Relaxed structures from a DFT study of the 180° domain wall on (010) in polar orthorhombic (Pca21) ZrO2

They can include metastable forms and reference structures, such as a clean host or a free molecule. Learned potentials proposed many of the starting structures, and made any amorphous part.

The unit cell (ZrO2), relaxed in r2SCAN+rVV10:
{"group": "Pca2_1", "cell": {"a": 5.219, "b": 5.01, "c": 5.116}, "sites": [["O", "4a", 0.1306, 0.5729, 0.6336], ["O", "4a", 0.2352, 0.0409, 0.2476], ["Zr", "4a", 0.0313, 0.768, 0.9988]]}

The unit cell (ZrO2), relaxed in LDA:
{"group": "Pca2_1", "cell": {"a": 5.161, "b": 4.966, "c": 5.067}, "sites": [["O", "4a", 0.1307, 0.5735, 0.6347], ["O", "4a", 0.2365, 0.0418, 0.2462], ["Zr", "4a", 0.032, 0.7686, 0.9991]]}

The unit cell (ZrO2), relaxed in HSE06:
{"group": "Pca2_1", "cell": {"a": 5.215, "b": 5.007, "c": 5.114}, "sites": [["O", "4a", 0.134, 0.5688, 0.6381], ["O", "4a", 0.2323, 0.0379, 0.2456], ["Zr", "4a", 0.0312, 0.7671, 0.9964]]}

The unit cell (ZrO2), relaxed in r2SCAN:
{"group": "Pca2_1", "cell": {"a": 5.233, "b": 5.021, "c": 5.13}, "sites": [["O", "4a", 0.1324, 0.5706, 0.6359], ["O", "4a", 0.2332, 0.0394, 0.2464], ["Zr", "4a", 0.0311, 0.7675, 0.9977]]}

The unit cell (ZrO2), relaxed in PBEsol:
{"group": "Pca2_1", "cell": {"a": 5.204, "b": 5.0, "c": 5.105}, "sites": [["O", "4a", 0.1314, 0.5722, 0.6351], ["O", "4a", 0.2348, 0.0408, 0.2461], ["Zr", "4a", 0.0318, 0.7681, 0.9987]]}
